Relaxed point defects in PbZn7Mg24O32 (Pm-3m)

Each is one defect in a periodic cell, named by the atoms that it adds and removes. Nearby atoms may have rearranged, and its site needn't be the most stable one. Unless it was free, the lattice is the bulk crystal's, which may come from another functional.

Pb in place of one O atom (Mg48O63Pb3Zn14, charge +4), loosely relaxed in r2SCAN:
128
Lattice="8.5446 8.5446 0 8.5446 0 -8.5446 0 8.5446 -8.5446" pbc="T T T"
O 10.668 10.621 -15.001
O 14.949 14.954 -14.957
Mg 12.799 10.731 -14.86
O 12.797 12.823 -14.939
Mg 14.92 12.891 -14.865
Mg 17.067 14.89 -14.893
O 8.536 8.537 -14.809
Mg 10.611 8.556 -14.606
O 6.355 8.525 -12.934
Mg 14.92 14.868 -12.891
O 8.533 6.366 -12.819
Mg 10.668 6.379 -12.755
Zn 8.555 8.548 -12.845
O 8.533 10.703 -12.818
Mg 10.674 10.705 -12.755
O 12.786 10.684 -12.789
Mg 14.928 10.685 -12.783
O 10.675 12.808 -12.811
Zn 12.791 12.802 -12.804
O 14.918 12.805 -12.805
Zn 17.069 12.809 -12.811
O 12.796 14.938 -12.825
O 10.696 8.538 -12.697
Zn 12.813 8.54 -12.697
Mg 6.566 8.258 -11.07
O 8.526 8.507 -10.892
O 4.285 8.524 -10.805
O 8.539 4.259 -10.706
Mg 10.625 4.358 -10.68
Mg 8.553 6.306 -10.718
O 6.394 6.352 -10.697
O 10.652 6.417 -10.657
Mg 12.809 6.42 -10.666
Mg 10.698 8.534 -10.673
O 6.415 10.698 -10.714
Mg 8.549 10.735 -10.737
O 10.647 10.657 -10.659
Mg 12.812 10.669 -10.672
O 14.95 10.67 -10.673
Mg 17.054 10.739 -10.741
O 8.531 12.815 -10.707
Mg 10.675 12.754 -10.708
O 12.787 12.787 -10.689
Mg 14.929 12.781 -10.688
Mg 12.801 14.858 -10.735
O 12.824 8.54 -10.634
O 10.67 14.997 -10.624
Zn 5.368 9.601 -9.599
Pb 0.256 8.56 -8.56
Zn 8.553 12.842 -8.552
Mg 10.611 14.602 -8.559
Mg 6.391 2.156 -8.545
O 8.528 2.303 -8.542
Mg 10.655 2.406 -8.535
O 6.35 4.24 -8.541
Zn 8.48 4.284 -8.525
O 10.715 4.345 -8.542
Zn 12.809 4.376 -8.529
O 4.205 6.205 -8.537
O 8.504 6.241 -8.536
Mg 6.312 6.276 -8.514
Mg 10.694 6.396 -8.529
O 12.822 6.448 -8.54
Mg 14.931 6.415 -8.543
Pb 8.387 8.546 -8.547
O 10.717 8.537 -8.539
Zn 12.811 8.539 -8.542
O 15.071 8.541 -8.545
O 12.824 10.632 -8.543
Mg 10.698 10.671 -8.537
O 4.288 10.801 -8.516
O 8.522 10.89 -8.51
O 10.694 12.694 -8.542
Zn 12.814 12.693 -8.544
O 6.353 12.93 -8.53
O 8.538 14.808 -8.541
Pb 3.628 8.321 -8.328
O 5.948 8.34 -8.341
Mg 6.562 11.066 -8.249
O 2.127 6.458 -6.462
O 12.821 8.537 -6.453
O 6.407 2.13 -6.42
Mg 8.516 2.204 -6.353
O 4.238 4.236 -6.394
Mg 6.389 4.245 -6.392
O 8.538 4.265 -6.371
Mg 10.668 4.316 -6.381
O 6.366 6.371 -6.373
O 10.659 6.413 -6.415
Mg 12.799 6.413 -6.415
Mg 10.694 8.526 -6.399
Mg 14.932 8.54 -6.418
O 10.65 10.655 -6.421
Mg 12.809 10.664 -6.425
O 8.531 12.816 -6.367
Mg 10.668 12.753 -6.383
Mg 4.27 6.289 -6.293
Mg 8.515 6.346 -6.348
Mg 6.311 8.51 -6.277
O 6.393 10.693 -6.347
Mg 8.553 10.716 -6.306
O 4.201 8.533 -6.21
O 8.505 8.534 -6.243
Zn 12.81 8.527 -4.379
Mg 10.625 10.678 -4.364
O 4.231 2.14 -4.335
Mg 6.387 2.144 -4.332
O 2.141 4.256 -4.259
Zn 4.266 4.313 -4.316
O 6.365 4.252 -4.255
Zn 8.519 4.269 -4.272
O 8.538 6.368 -4.266
Mg 10.668 6.379 -4.318
Zn 8.481 8.523 -4.285
O 10.714 8.54 -4.349
O 8.54 10.704 -4.26
O 4.238 6.392 -4.239
Mg 6.389 6.389 -4.247
O 6.348 8.537 -4.241
Mg 4.03 2.408 -2.419
Mg 10.656 8.533 -2.41
O 8.533 8.538 -2.304
Mg 8.517 6.351 -2.206
Mg 6.39 8.542 -2.157
O 2.102 2.085 -2.086
O 4.233 4.326 -2.142
Mg 6.386 4.327 -2.148
O 6.406 6.416 -2.132

Pb in place of one O atom (Mg48O63Pb3Zn14, charge -2), loosely relaxed in r2SCAN:
128
Lattice="8.5446 8.5446 0 8.5446 0 -8.5446 0 8.5446 -8.5446" pbc="T T T"
O 10.657 10.517 -15.112
O 12.914 12.818 -15.127
O 14.955 14.957 -14.96
Mg 12.785 10.709 -14.93
Mg 8.573 10.76 -14.878
Mg 12.783 14.926 -14.928
Mg 17.075 14.897 -14.9
O 8.537 8.475 -14.77
O 8.536 6.34 -12.819
Mg 6.402 6.442 -12.818
O 10.726 8.43 -12.82
O 6.374 8.549 -12.819
Zn 8.495 8.506 -12.82
Mg 10.694 10.375 -12.836
O 12.912 10.512 -12.822
Mg 6.388 10.644 -12.82
O 8.413 10.551 -12.823
Pb 10.677 12.825 -12.818
Zn 13.028 12.819 -12.82
O 14.958 12.817 -12.819
Zn 17.083 12.817 -12.819
O 12.913 15.128 -12.818
O 8.54 8.479 -10.871
O 8.536 4.272 -10.752
Mg 8.574 10.757 -10.768
Mg 8.577 14.863 -10.768
Mg 6.403 4.271 -10.65
O 6.411 6.413 -10.678
Mg 8.531 6.353 -10.739
O 10.688 6.398 -10.696
Mg 6.354 8.538 -10.73
Mg 10.745 8.499 -10.69
O 12.825 8.511 -10.711
Mg 14.901 8.548 -10.732
Mg 2.199 8.6 -10.687
O 4.281 8.58 -10.712
Mg 4.291 10.686 -10.687
O 6.405 10.664 -10.668
Mg 12.786 10.707 -10.712
O 14.956 10.675 -10.678
Mg 17.077 10.736 -10.738
Mg 12.782 14.923 -10.708
Mg 6.39 12.815 -10.649
O 8.416 12.809 -10.553
O 10.657 10.525 -10.517
O 12.914 12.814 -10.513
O 10.655 15.121 -10.525
Mg 10.69 12.794 -10.374
O 10.726 4.273 -8.664
O 8.542 2.319 -8.615
Zn 8.493 4.271 -8.583
O 8.535 6.221 -8.619
Mg 6.355 6.359 -8.552
Mg 10.744 6.404 -8.6
O 12.824 6.381 -8.584
Mg 2.2 10.688 -8.595
O 4.282 10.709 -8.58
Mg 14.899 10.727 -8.552
O 6.374 12.815 -8.552
Zn 4.305 4.271 -8.498
O 6.373 4.27 -8.542
Mg 2.199 6.4 -8.501
O 4.279 6.379 -8.513
Mg 14.899 6.358 -8.543
Pb 0.011 8.541 -8.549
O 2.346 8.548 -8.548
Zn 4.286 8.544 -8.547
O 6.231 8.541 -8.546
Pb 8.554 8.542 -8.546
O 10.89 8.547 -8.547
Zn 12.831 8.544 -8.548
O 14.776 8.541 -8.547
Mg 6.356 10.727 -8.541
Mg 10.745 10.684 -8.492
O 12.826 10.708 -8.511
O 8.542 10.863 -8.473
Zn 8.493 12.814 -8.509
O 8.536 14.764 -8.479
O 10.726 12.816 -8.429
Mg 10.693 4.281 -6.718
O 10.656 6.568 -6.576
O 8.414 4.27 -6.539
Mg 4.291 2.14 -6.406
O 6.404 2.12 -6.426
Mg 2.142 4.273 -6.387
O 4.283 4.272 -6.376
Mg 6.388 4.271 -6.446
O 2.142 6.396 -6.399
Mg 4.29 6.404 -6.407
O 6.404 6.421 -6.425
Mg 2.2 8.492 -6.408
O 4.28 8.508 -6.384
Mg 6.354 8.548 -6.362
Mg 14.899 8.538 -6.363
Mg 10.744 8.593 -6.404
O 12.825 8.578 -6.381
O 6.411 10.675 -6.415
Mg 8.532 10.736 -6.354
O 10.69 10.694 -6.397
Mg 6.403 12.817 -6.443
Mg 8.576 6.325 -6.323
O 8.536 12.817 -6.341
O 8.539 8.615 -6.227
Zn 4.305 0.052 -4.274
Mg 2.142 2.161 -4.274
O 4.284 2.17 -4.275
O 2.16 4.274 -4.274
Zn 4.271 4.272 -4.274
O 6.36 4.27 -4.274
Zn 8.311 4.259 -4.28
Mg 2.142 6.386 -4.274
O 4.283 6.374 -4.274
Mg 6.39 6.44 -4.274
O 8.415 6.536 -4.273
Mg 10.7 6.72 -4.261
Zn 4.306 8.496 -4.275
O 6.374 8.538 -4.274
Zn 8.493 8.58 -4.274
O 10.724 8.664 -4.274
Mg 6.403 10.647 -4.275
O 8.536 10.75 -4.275
O 8.538 8.618 -2.322
O 2.145 2.151 -2.151
Mg 2.142 4.273 -2.161
O 4.284 4.272 -2.173
Mg 4.291 6.404 -2.143
O 6.404 6.42 -2.124
Zn 4.305 4.273 -0.052

Pb in place of one O atom (Mg48O63Pb3Zn14, charge +3, atomic moments summing to 0.8 μB), loosely relaxed in r2SCAN:
128
Lattice="8.5446 8.5446 0 8.5446 0 -8.5446 0 8.5446 -8.5446" pbc="T T T"
O 10.657 10.621 -14.992
O 14.952 14.95 -14.953
Mg 12.797 10.736 -14.889
O 12.791 12.835 -14.922
Mg 14.918 12.874 -14.88
Mg 17.064 14.874 -14.876
O 8.531 8.525 -14.81
Mg 10.583 8.515 -14.596
O 6.376 8.531 -12.931
Mg 14.918 14.877 -12.876
O 8.524 6.359 -12.808
Mg 10.665 6.358 -12.752
Zn 8.533 8.535 -12.842
O 8.518 10.701 -12.807
Mg 10.669 10.7 -12.761
O 12.784 10.682 -12.802
Mg 14.928 10.687 -12.801
O 10.667 12.804 -12.808
Zn 12.79 12.805 -12.809
O 14.918 12.803 -12.807
Zn 17.065 12.806 -12.809
O 12.792 14.919 -12.839
O 10.691 8.536 -12.697
Zn 12.812 8.539 -12.727
Mg 6.525 8.319 -11.036
O 4.294 8.486 -10.91
O 8.503 8.514 -10.903
O 8.538 4.265 -10.712
Mg 10.634 4.353 -10.682
Mg 8.539 6.321 -10.716
O 6.389 6.37 -10.705
O 10.653 6.421 -10.656
Mg 12.815 6.425 -10.674
Mg 10.719 8.536 -10.674
O 12.838 8.543 -10.666
Mg 8.534 10.72 -10.723
O 10.648 10.657 -10.66
Mg 12.816 10.674 -10.677
O 14.955 10.674 -10.678
Mg 17.062 10.743 -10.746
O 8.519 12.805 -10.704
Mg 10.671 12.758 -10.704
O 12.785 12.797 -10.69
Mg 14.928 12.797 -10.69
Mg 12.799 14.883 -10.74
O 6.335 10.624 -10.622
O 10.659 14.987 -10.627
Zn 5.199 9.47 -9.469
Pb 8.486 8.548 -8.55
Pb 0.231 8.57 -8.567
Mg 6.391 2.174 -8.548
O 8.533 2.331 -8.542
Mg 10.671 2.428 -8.54
O 6.344 4.261 -8.544
Zn 8.483 4.294 -8.527
O 10.7 4.361 -8.542
Zn 12.817 4.39 -8.527
O 8.498 6.234 -8.533
O 4.199 6.252 -8.521
Mg 6.32 6.312 -8.511
Mg 10.716 6.401 -8.531
O 12.838 6.426 -8.542
Mg 14.937 6.411 -8.54
O 10.858 8.537 -8.538
Zn 12.869 8.545 -8.547
O 15.002 8.54 -8.544
Mg 10.719 10.671 -8.538
O 12.838 10.663 -8.546
O 4.289 10.909 -8.49
O 8.507 10.902 -8.517
O 10.692 12.694 -8.539
Zn 12.813 12.723 -8.543
Zn 8.536 12.842 -8.539
O 6.377 12.929 -8.534
Mg 10.585 14.592 -8.519
O 8.533 14.81 -8.53
O 6.192 8.348 -8.352
Pb 3.424 8.311 -8.32
Mg 6.529 11.036 -8.323
O 6.414 2.134 -6.423
Mg 8.52 2.207 -6.353
O 4.246 4.237 -6.393
Mg 6.39 4.252 -6.391
O 8.538 4.267 -6.361
Mg 10.668 4.319 -6.38
Mg 8.512 6.35 -6.352
O 2.107 6.355 -6.358
O 6.366 6.358 -6.36
O 10.661 6.415 -6.418
Mg 12.807 6.409 -6.411
Mg 10.716 8.529 -6.404
O 12.839 8.54 -6.43
Mg 14.937 8.537 -6.412
O 6.388 10.701 -6.375
O 10.654 10.654 -6.422
Mg 12.815 10.672 -6.427
Mg 10.665 12.75 -6.36
O 8.524 12.806 -6.361
Mg 4.264 6.296 -6.299
O 4.195 8.518 -6.259
Mg 6.319 8.509 -6.316
Mg 8.541 10.713 -6.324
O 8.499 8.531 -6.237
O 10.703 8.54 -4.364
Zn 12.818 8.525 -4.392
Mg 10.634 10.68 -4.355
Mg 6.382 2.138 -4.327
O 4.241 2.157 -4.335
Zn 4.262 4.31 -4.312
Zn 8.515 4.267 -4.269
Mg 6.39 6.39 -4.254
O 8.538 6.36 -4.269
Mg 10.669 6.377 -4.321
O 6.343 8.542 -4.264
Zn 8.483 8.525 -4.296
O 8.538 10.708 -4.267
O 2.138 4.241 -4.243
O 6.369 4.239 -4.241
O 4.245 6.393 -4.239
Mg 4.096 2.395 -2.396
Mg 10.673 8.536 -2.431
O 8.539 8.538 -2.331
O 4.24 4.334 -2.159
Mg 8.522 6.351 -2.209
Mg 6.391 8.545 -2.175
O 2.124 2.095 -2.097
Mg 6.383 4.326 -2.14
O 6.414 6.421 -2.136

Pb in place of one O atom (Mg48O63Pb3Zn14, charge +1, atomic moments summing to 2.2 μB), loosely relaxed in r2SCAN:
128
Lattice="8.5446 8.5446 0 8.5446 0 -8.5446 0 8.5446 -8.5446" pbc="T T T"
O 10.672 10.613 -15.022
Mg 12.808 10.684 -14.953
O 12.844 12.815 -15.01
O 14.955 14.953 -14.956
Mg 8.546 10.726 -14.908
O 8.551 8.525 -14.759
Mg 6.419 6.436 -12.819
O 8.537 6.356 -12.819
O 10.731 8.417 -12.819
O 6.369 8.545 -12.82
Zn 8.494 8.491 -12.819
Mg 10.673 10.311 -12.818
O 12.846 10.626 -12.819
O 8.504 10.66 -12.82
Pb 10.683 12.812 -12.813
Zn 13.123 12.803 -12.817
O 15.011 12.817 -12.819
O 12.843 15.008 -12.819
O 8.551 8.524 -10.88
Mg 6.422 4.273 -10.654
O 8.539 4.273 -10.737
O 6.409 6.41 -10.682
Mg 8.542 6.352 -10.74
O 10.681 6.401 -10.689
Mg 6.35 8.542 -10.728
Mg 10.74 8.49 -10.693
O 12.818 8.531 -10.727
Mg 14.894 8.546 -10.727
O 4.273 8.559 -10.726
O 6.412 10.676 -10.678
Mg 8.547 10.727 -10.732
Mg 12.808 10.683 -10.685
O 14.956 10.679 -10.68
O 8.503 12.816 -10.665
Mg 12.806 14.948 -10.689
O 10.672 10.613 -10.616
O 12.845 12.815 -10.629
O 10.67 15.021 -10.614
Mg 10.671 12.812 -10.314
O 10.732 4.271 -8.677
O 8.55 2.333 -8.566
Zn 8.492 4.272 -8.601
O 8.551 6.209 -8.567
Mg 6.353 6.365 -8.55
Mg 10.744 6.397 -8.6
O 12.821 6.365 -8.561
O 4.27 10.723 -8.561
Zn 4.301 4.272 -8.501
O 6.368 4.272 -8.546
Mg 2.2 6.397 -8.493
O 4.276 6.366 -8.533
Mg 14.898 6.366 -8.544
O 2.34 8.546 -8.547
Zn 4.279 8.544 -8.548
O 6.213 8.543 -8.547
Pb 8.539 8.544 -8.548
O 10.886 8.546 -8.547
Zn 12.825 8.543 -8.546
O 14.759 8.543 -8.548
Pb 17.08 8.545 -8.542
Mg 6.347 10.725 -8.546
Mg 10.738 10.689 -8.492
O 12.815 10.724 -8.534
Mg 14.891 10.724 -8.547
O 8.551 10.879 -8.527
O 6.368 12.817 -8.549
Zn 8.492 12.817 -8.494
O 8.552 14.755 -8.527
O 10.732 12.816 -8.42
Mg 10.67 4.267 -6.785
O 10.671 6.476 -6.479
Mg 4.28 2.149 -6.398
O 6.411 2.132 -6.415
Mg 2.146 4.271 -6.384
O 4.283 4.272 -6.384
Mg 6.377 4.272 -6.439
O 8.504 4.271 -6.43
O 2.137 6.402 -6.405
Mg 4.28 6.395 -6.398
O 6.412 6.413 -6.416
Mg 8.548 6.359 -6.363
Mg 12.807 6.403 -6.405
Mg 2.196 8.491 -6.4
O 4.273 8.531 -6.368
Mg 6.35 8.546 -6.367
Mg 14.896 8.542 -6.368
Mg 10.741 8.598 -6.401
O 12.818 8.559 -6.368
O 6.411 10.679 -6.413
Mg 8.545 10.738 -6.354
O 10.683 10.686 -6.404
Mg 6.421 12.817 -6.439
O 8.539 12.818 -6.358
Mg 8.543 14.897 -6.354
O 8.55 8.565 -6.212
Zn 4.301 0.044 -4.275
Mg 6.379 2.106 -4.274
Mg 2.148 2.165 -4.274
O 4.285 2.162 -4.275
Zn 0.023 4.272 -4.275
O 2.153 4.273 -4.276
Zn 4.254 4.272 -4.275
O 6.33 4.271 -4.275
Zn 8.233 4.267 -4.275
Mg 2.145 6.381 -4.274
O 4.281 6.38 -4.275
Mg 6.376 6.436 -4.275
O 8.504 6.427 -4.274
Mg 10.668 6.785 -4.273
Zn 4.3 8.495 -4.275
O 6.369 8.543 -4.275
Zn 8.493 8.599 -4.273
O 10.731 8.676 -4.274
Mg 6.424 10.65 -4.275
O 8.54 10.734 -4.274
O 8.55 8.564 -2.335
Mg 4.281 2.149 -2.151
Mg 0.001 2.193 -2.195
Mg 2.147 4.271 -2.168
O 4.283 4.272 -2.167
Mg 4.279 6.395 -2.152
Mg 8.546 6.359 -2.187
Mg 2.197 0.053 -2.148
O 2.139 2.141 -2.144
Mg 6.377 4.273 -2.111
O 6.41 6.413 -2.134
Mg 2.193 2.145 -0.056
Zn 4.3 4.272 -0.049

Pb in place of one O atom (Mg48O63Pb3Zn14, charge -1, atomic moments summing to 0.7 μB), loosely relaxed in r2SCAN:
128
Lattice="8.5446 8.5446 0 8.5446 0 -8.5446 0 8.5446 -8.5446" pbc="T T T"
O 12.895 12.821 -15.116
O 10.668 10.59 -15.042
O 14.962 14.96 -14.962
Mg 12.788 10.702 -14.934
Mg 8.569 10.753 -14.883
Mg 12.804 14.944 -14.946
O 8.552 8.496 -14.763
O 8.534 6.345 -12.82
Mg 6.402 6.442 -12.821
O 10.728 8.42 -12.808
Zn 8.495 8.503 -12.817
O 6.374 8.55 -12.821
O 12.895 10.522 -12.815
Mg 6.394 10.648 -12.818
O 8.447 10.571 -12.816
Pb 10.689 12.809 -12.811
Zn 13.059 12.803 -12.829
O 14.969 12.816 -12.821
O 12.889 15.11 -12.824
Mg 10.688 10.343 -12.747
O 8.534 8.483 -10.872
Mg 8.568 14.879 -10.756
Mg 6.404 4.271 -10.65
O 8.534 4.271 -10.747
O 6.401 6.409 -10.683
Mg 8.528 6.351 -10.74
O 10.686 6.398 -10.693
Mg 6.348 8.537 -10.73
Mg 10.742 8.485 -10.678
O 12.825 8.509 -10.712
Mg 14.9 8.545 -10.729
O 4.272 8.571 -10.716
O 6.403 10.667 -10.671
Mg 8.551 10.737 -10.743
Mg 12.804 10.69 -10.692
O 14.962 10.674 -10.675
Mg 6.394 12.815 -10.651
Mg 12.785 14.927 -10.709
O 8.442 12.81 -10.569
O 10.665 15.045 -10.594
O 10.659 10.522 -10.524
O 12.891 12.81 -10.529
Mg 10.679 12.733 -10.346
O 10.727 4.283 -8.671
O 8.554 2.326 -8.595
Zn 8.494 4.273 -8.586
O 8.532 6.218 -8.61
Mg 6.35 6.362 -8.554
Mg 10.743 6.413 -8.608
O 12.825 6.38 -8.583
O 4.272 10.71 -8.575
O 6.373 12.818 -8.554
Zn 4.303 4.271 -8.5
O 6.374 4.27 -8.541
Mg 2.195 6.384 -8.508
O 4.272 6.377 -8.521
Mg 14.901 6.363 -8.546
O 2.336 8.546 -8.547
Zn 4.276 8.543 -8.548
O 6.216 8.542 -8.548
Pb 8.541 8.544 -8.545
O 10.889 8.546 -8.546
Zn 12.828 8.544 -8.548
O 14.766 8.543 -8.547
Mg 6.348 10.726 -8.541
Mg 10.741 10.673 -8.485
O 12.825 10.71 -8.512
Mg 14.899 10.727 -8.547
O 8.536 10.869 -8.483
Zn 8.492 12.816 -8.505
O 8.55 14.763 -8.496
O 10.727 12.805 -8.424
Mg 10.691 4.348 -6.747
O 10.659 6.568 -6.571
O 8.445 4.274 -6.519
Mg 4.292 2.146 -6.401
O 6.412 2.126 -6.42
Mg 2.144 4.271 -6.385
O 4.288 4.272 -6.379
Mg 6.394 4.273 -6.443
Mg 8.553 6.347 -6.35
O 2.143 6.397 -6.4
Mg 4.283 6.401 -6.406
O 6.404 6.42 -6.424
Mg 2.195 8.504 -6.389
O 4.273 8.516 -6.382
Mg 6.35 8.55 -6.366
Mg 14.9 8.543 -6.365
Mg 10.742 8.606 -6.416
O 12.825 8.58 -6.381
O 6.403 10.679 -6.413
Mg 8.529 10.737 -6.354
O 10.687 10.692 -6.399
Mg 6.405 12.818 -6.448
Mg 8.543 14.898 -6.355
O 8.534 12.818 -6.347
O 8.535 8.608 -6.222
Zn 4.303 0.049 -4.276
Mg 2.144 2.164 -4.275
O 4.289 2.167 -4.274
Zn 0.002 4.272 -4.274
O 2.159 4.272 -4.275
Zn 4.271 4.272 -4.275
O 6.366 4.271 -4.274
Zn 8.301 4.272 -4.269
Mg 2.144 6.381 -4.274
O 4.289 6.376 -4.275
Mg 6.394 6.44 -4.276
O 8.443 6.522 -4.278
Mg 10.683 6.75 -4.349
Zn 4.305 8.494 -4.275
O 6.374 8.537 -4.274
Zn 8.492 8.586 -4.274
O 10.725 8.671 -4.285
Mg 6.406 10.644 -4.273
O 8.534 10.744 -4.274
O 8.551 8.598 -2.326
Mg 2.194 0.041 -2.16
Mg 2.144 4.273 -2.165
O 4.289 4.272 -2.17
Mg 8.543 10.736 -2.193
O 2.144 2.148 -2.149
Mg 4.282 2.141 -2.145
Mg 4.293 6.399 -2.148
O 6.413 6.418 -2.129
Zn 4.304 4.273 -0.054
Mg 2.194 2.157 -0.041
Pb 8.544 8.544 -0.001

Pb in place of one Mg atom (Mg47O64Pb3Zn14, charge +2), loosely relaxed in r2SCAN:
128
Lattice="8.5446 8.5446 0 8.5446 0 -8.5446 0 8.5446 -8.5446" pbc="T T T"
O 10.634 10.682 -14.955
O 14.954 14.959 -14.958
O 12.814 12.844 -14.932
Mg 15.012 12.882 -14.947
O 8.548 8.547 -14.762
O 8.543 6.363 -12.821
O 6.363 8.544 -12.822
Zn 8.525 8.534 -12.817
O 10.738 8.557 -12.827
O 8.54 10.724 -12.821
Mg 10.62 10.689 -12.752
O 12.818 10.702 -12.791
Mg 15.012 10.688 -12.754
O 10.711 12.806 -12.829
O 14.922 12.805 -12.83
O 12.816 14.947 -12.824
Mg 10.684 14.954 -12.815
Mg 14.949 14.953 -12.816
Zn 12.816 12.889 -12.747
O 8.548 8.547 -10.88
Mg 6.36 8.541 -10.755
O 8.544 4.269 -10.729
Mg 8.544 6.35 -10.741
O 6.408 6.415 -10.675
O 10.681 6.41 -10.681
O 4.272 8.547 -10.733
Mg 10.731 8.539 -10.732
O 12.817 8.549 -10.714
O 6.409 10.676 -10.686
Mg 8.542 10.737 -10.74
O 10.678 10.677 -10.675
O 14.955 10.676 -10.675
O 8.545 12.815 -10.728
Mg 10.684 12.82 -10.682
O 12.817 12.812 -10.69
Mg 14.949 12.82 -10.682
Mg 12.817 14.939 -10.696
O 10.68 14.961 -10.674
Mg 12.816 10.686 -10.636
Mg 10.67 2.2 -8.617
Zn 8.524 4.273 -8.557
Mg 10.731 6.359 -8.552
Zn 4.271 8.445 -8.648
Pb 8.543 8.533 -8.558
Mg 6.42 10.743 -8.616
O 4.272 10.75 -8.582
Zn 8.564 12.818 -8.556
O 8.551 2.329 -8.543
O 6.362 4.268 -8.547
O 10.74 4.265 -8.534
O 8.546 6.211 -8.543
Mg 6.359 6.337 -8.549
O 4.271 6.358 -8.543
O 12.816 6.378 -8.542
O 10.865 8.547 -8.547
O 14.771 8.542 -8.546
O 2.35 8.581 -8.511
O 6.192 8.575 -8.511
Zn 12.818 8.552 -8.538
Mg 10.737 10.735 -8.543
O 12.817 10.719 -8.542
Mg 14.896 10.735 -8.544
O 8.543 10.874 -8.544
O 6.349 12.808 -8.533
O 10.726 12.814 -8.547
Zn 12.817 12.806 -8.54
O 8.538 14.757 -8.543
Mg 10.729 14.881 -8.548
Mg 4.272 2.142 -6.403
O 6.408 2.13 -6.417
Mg 8.488 2.193 -6.354
Mg 2.147 4.266 -6.401
O 4.272 4.263 -6.397
Mg 6.397 4.266 -6.401
O 8.539 4.269 -6.365
Mg 10.621 4.338 -6.402
Mg 4.271 6.339 -6.402
Mg 8.541 6.35 -6.354
O 2.135 6.404 -6.414
O 6.407 6.403 -6.413
O 10.677 6.417 -6.414
Mg 12.816 6.455 -6.405
Mg 10.737 8.548 -6.356
O 12.817 8.549 -6.372
Mg 14.896 8.546 -6.356
Pb 4.276 10.676 -6.417
O 6.456 10.676 -6.412
Mg 8.601 10.737 -6.353
O 10.681 10.675 -6.415
O 8.549 12.814 -6.365
Mg 8.546 14.895 -6.354
Mg 2.125 8.473 -6.347
O 4.273 8.509 -6.338
Mg 6.419 8.473 -6.348
O 8.54 8.546 -6.217
Mg 2.148 2.144 -4.28
O 4.272 2.149 -4.283
Mg 6.397 2.144 -4.28
Zn 0.014 4.275 -4.271
O 2.155 4.269 -4.277
Zn 4.272 4.262 -4.284
O 6.389 4.269 -4.276
Zn 8.529 4.275 -4.27
Mg 2.138 6.383 -4.268
O 4.272 6.381 -4.279
Mg 6.405 6.383 -4.267
O 8.545 6.363 -4.276
Zn 8.563 8.534 -4.272
O 10.726 8.544 -4.277
O 6.351 8.556 -4.282
Zn 12.816 8.551 -4.285
O 8.549 10.724 -4.276
Zn 4.272 8.456 -4.207
O 8.541 8.547 -2.334
Mg 4.272 2.144 -2.207
Mg 2.139 4.279 -2.163
O 4.272 4.267 -2.166
Mg 6.405 4.278 -2.162
Mg 8.543 6.35 -2.196
Mg 6.358 8.538 -2.187
Mg 10.729 8.542 -2.21
Mg 8.547 10.736 -2.196
O 2.136 2.132 -2.142
Mg 4.272 6.399 -2.147
O 6.408 6.409 -2.136
Zn 4.272 4.339 -0.09
Mg 6.358 6.359 -0.007
Pb 8.545 8.532 -0.014
